Relaxed structures from a DFT study of the Rh vacancy on fcc Rh(100)

They can include metastable forms and reference structures, such as a clean host or a free molecule. Learned potentials proposed many of the starting structures, and made any amorphous part.

A slab (Rh79), relaxed in r2SCAN with the first 32 atoms held:
79
Lattice="10.7498 0 0 0 10.7498 0 0 0 23" pbc="T T F"
Rh 0 0 6.5
Rh 2.687 0 6.5
Rh 5.375 0 6.5
Rh 8.062 0 6.5
Rh 0 2.687 6.5
Rh 2.687 2.687 6.5
Rh 5.375 2.687 6.5
Rh 8.062 2.687 6.5
Rh 0 5.375 6.5
Rh 2.687 5.375 6.5
Rh 5.375 5.375 6.5
Rh 8.062 5.375 6.5
Rh 0 8.062 6.5
Rh 2.687 8.062 6.5
Rh 5.375 8.062 6.5
Rh 8.062 8.062 6.5
Rh 1.344 1.344 8.4
Rh 4.031 1.344 8.4
Rh 6.719 1.344 8.4
Rh 9.406 1.344 8.4
Rh 1.344 4.031 8.4
Rh 4.031 4.031 8.4
Rh 6.719 4.031 8.4
Rh 9.406 4.031 8.4
Rh 1.344 6.719 8.4
Rh 4.031 6.719 8.4
Rh 6.719 6.719 8.4
Rh 9.406 6.719 8.4
Rh 1.344 9.406 8.4
Rh 4.031 9.406 8.4
Rh 6.719 9.406 8.4
Rh 9.406 9.406 8.4
Rh 0 0 10.319
Rh 2.679 0 10.303
Rh 5.375 0 10.299
Rh 8.07 0 10.303
Rh 0 2.679 10.303
Rh 2.689 2.689 10.29
Rh 5.375 2.682 10.297
Rh 8.061 2.689 10.29
Rh 0 5.375 10.299
Rh 2.682 5.375 10.297
Rh 5.375 5.375 10.294
Rh 8.068 5.375 10.297
Rh 0 8.07 10.303
Rh 2.689 8.061 10.29
Rh 5.375 8.068 10.297
Rh 8.061 8.061 10.29
Rh 1.319 1.319 12.248
Rh 4.022 1.348 12.2
Rh 6.728 1.348 12.2
Rh 9.431 1.319 12.248
Rh 1.347 4.022 12.2
Rh 4.034 4.034 12.206
Rh 6.716 4.034 12.206
Rh 9.402 4.022 12.2
Rh 1.347 6.728 12.2
Rh 4.034 6.716 12.206
Rh 6.716 6.716 12.206
Rh 9.402 6.728 12.2
Rh 1.319 9.431 12.248
Rh 4.022 9.402 12.2
Rh 6.728 9.402 12.2
Rh 9.431 9.431 12.248
Rh 2.731 0 14.016
Rh 5.375 0 14.016
Rh 8.019 0 14.016
Rh 0 2.731 14.016
Rh 2.682 2.683 14.017
Rh 5.375 2.685 14.019
Rh 8.067 2.683 14.017
Rh 0 5.375 14.016
Rh 2.685 5.375 14.019
Rh 5.375 5.375 14.022
Rh 8.064 5.375 14.019
Rh 0 8.019 14.016
Rh 2.682 8.067 14.016
Rh 5.375 8.064 14.019
Rh 8.067 8.067 14.016

A slab (Rh174), relaxed in r2SCAN with the first 100 atoms held:
174
Lattice="13.4372 0 0 0 13.4372 0 0 0 26" pbc="T T F"
Rh 0 0 6.5
Rh 2.687 0 6.5
Rh 5.375 0 6.5
Rh 8.062 0 6.5
Rh 10.75 0 6.5
Rh 0 2.687 6.5
Rh 2.687 2.687 6.5
Rh 5.375 2.687 6.5
Rh 8.062 2.687 6.5
Rh 10.75 2.687 6.5
Rh 0 5.375 6.5
Rh 2.687 5.375 6.5
Rh 5.375 5.375 6.5
Rh 8.062 5.375 6.5
Rh 10.75 5.375 6.5
Rh 0 8.062 6.5
Rh 2.687 8.062 6.5
Rh 5.375 8.062 6.5
Rh 8.062 8.062 6.5
Rh 10.75 8.062 6.5
Rh 0 10.75 6.5
Rh 2.687 10.75 6.5
Rh 5.375 10.75 6.5
Rh 8.062 10.75 6.5
Rh 10.75 10.75 6.5
Rh 1.344 1.344 8.4
Rh 4.031 1.344 8.4
Rh 6.719 1.344 8.4
Rh 9.406 1.344 8.4
Rh 12.094 1.344 8.4
Rh 1.344 4.031 8.4
Rh 4.031 4.031 8.4
Rh 6.719 4.031 8.4
Rh 9.406 4.031 8.4
Rh 12.094 4.031 8.4
Rh 1.344 6.719 8.4
Rh 4.031 6.719 8.4
Rh 6.719 6.719 8.4
Rh 9.406 6.719 8.4
Rh 12.094 6.719 8.4
Rh 1.344 9.406 8.4
Rh 4.031 9.406 8.4
Rh 6.719 9.406 8.4
Rh 9.406 9.406 8.4
Rh 12.094 9.406 8.4
Rh 1.344 12.094 8.4
Rh 4.031 12.094 8.4
Rh 6.719 12.094 8.4
Rh 9.406 12.094 8.4
Rh 12.094 12.094 8.4
Rh 0 0 10.301
Rh 2.687 0 10.301
Rh 5.375 0 10.301
Rh 8.062 0 10.301
Rh 10.75 0 10.301
Rh 0 2.687 10.301
Rh 2.687 2.687 10.301
Rh 5.375 2.687 10.301
Rh 8.062 2.687 10.301
Rh 10.75 2.687 10.301
Rh 0 5.375 10.301
Rh 2.687 5.375 10.301
Rh 5.375 5.375 10.301
Rh 8.062 5.375 10.301
Rh 10.75 5.375 10.301
Rh 0 8.062 10.301
Rh 2.687 8.062 10.301
Rh 5.375 8.062 10.301
Rh 8.062 8.062 10.301
Rh 10.75 8.062 10.301
Rh 0 10.75 10.301
Rh 2.687 10.75 10.301
Rh 5.375 10.75 10.301
Rh 8.062 10.75 10.301
Rh 10.75 10.75 10.301
Rh 1.344 1.344 12.201
Rh 4.031 1.344 12.201
Rh 6.719 1.344 12.201
Rh 9.406 1.344 12.201
Rh 12.094 1.344 12.201
Rh 1.344 4.031 12.201
Rh 4.031 4.031 12.201
Rh 6.719 4.031 12.201
Rh 9.406 4.031 12.201
Rh 12.094 4.031 12.201
Rh 1.344 6.719 12.201
Rh 4.031 6.719 12.201
Rh 6.719 6.719 12.201
Rh 9.406 6.719 12.201
Rh 12.094 6.719 12.201
Rh 1.344 9.406 12.201
Rh 4.031 9.406 12.201
Rh 6.719 9.406 12.201
Rh 9.406 9.406 12.201
Rh 12.094 9.406 12.201
Rh 1.344 12.094 12.201
Rh 4.031 12.094 12.201
Rh 6.719 12.094 12.201
Rh 9.406 12.094 12.201
Rh 12.094 12.094 12.201
Rh 0 0 14.128
Rh 2.68 0 14.112
Rh 5.372 0 14.104
Rh 8.066 0 14.104
Rh 10.757 0 14.112
Rh 0 2.68 14.112
Rh 2.689 2.689 14.101
Rh 5.375 2.687 14.103
Rh 8.062 2.687 14.103
Rh 10.748 2.689 14.101
Rh 0 5.372 14.104
Rh 2.686 5.375 14.103
Rh 5.375 5.376 14.105
Rh 8.062 5.376 14.105
Rh 10.751 5.375 14.103
Rh 0 8.066 14.104
Rh 2.686 8.062 14.103
Rh 5.375 8.062 14.105
Rh 8.062 8.062 14.105
Rh 10.751 8.062 14.104
Rh 2.689 10.748 14.101
Rh 10.748 10.749 14.101
Rh 0 10.758 14.112
Rh 5.375 10.751 14.104
Rh 8.062 10.751 14.104
Rh 1.323 1.323 16.033
Rh 4.028 1.344 15.998
Rh 6.719 1.348 15.993
Rh 9.409 1.345 15.998
Rh 12.115 1.323 16.034
Rh 1.344 4.029 15.998
Rh 4.033 4.034 15.999
Rh 6.719 4.032 16.006
Rh 9.404 4.034 15.999
Rh 12.093 4.029 15.998
Rh 1.347 6.719 15.993
Rh 4.031 6.719 16.006
Rh 6.719 6.719 16.008
Rh 9.406 6.719 16.006
Rh 12.09 6.719 15.993
Rh 1.344 9.409 15.998
Rh 4.033 9.404 15.999
Rh 6.719 9.406 16.006
Rh 9.404 9.404 15.999
Rh 12.093 9.409 15.999
Rh 1.323 12.115 16.034
Rh 4.028 12.093 15.998
Rh 6.719 12.09 15.993
Rh 9.409 12.093 15.998
Rh 12.115 12.115 16.034
Rh 2.719 0 17.816
Rh 5.392 0 17.818
Rh 8.045 0 17.818
Rh 10.717 0 17.816
Rh 0 2.721 17.816
Rh 2.68 2.68 17.813
Rh 5.373 2.686 17.824
Rh 8.065 2.686 17.823
Rh 10.757 2.681 17.812
Rh 0 5.393 17.818
Rh 2.686 5.373 17.823
Rh 5.373 5.373 17.825
Rh 8.064 5.373 17.825
Rh 10.751 5.373 17.823
Rh 0 8.045 17.818
Rh 2.686 8.065 17.824
Rh 5.373 8.064 17.826
Rh 8.064 8.064 17.826
Rh 10.751 8.065 17.824
Rh 0 10.718 17.816
Rh 2.68 10.758 17.813
Rh 5.373 10.752 17.824
Rh 8.065 10.752 17.824
Rh 10.757 10.758 17.813
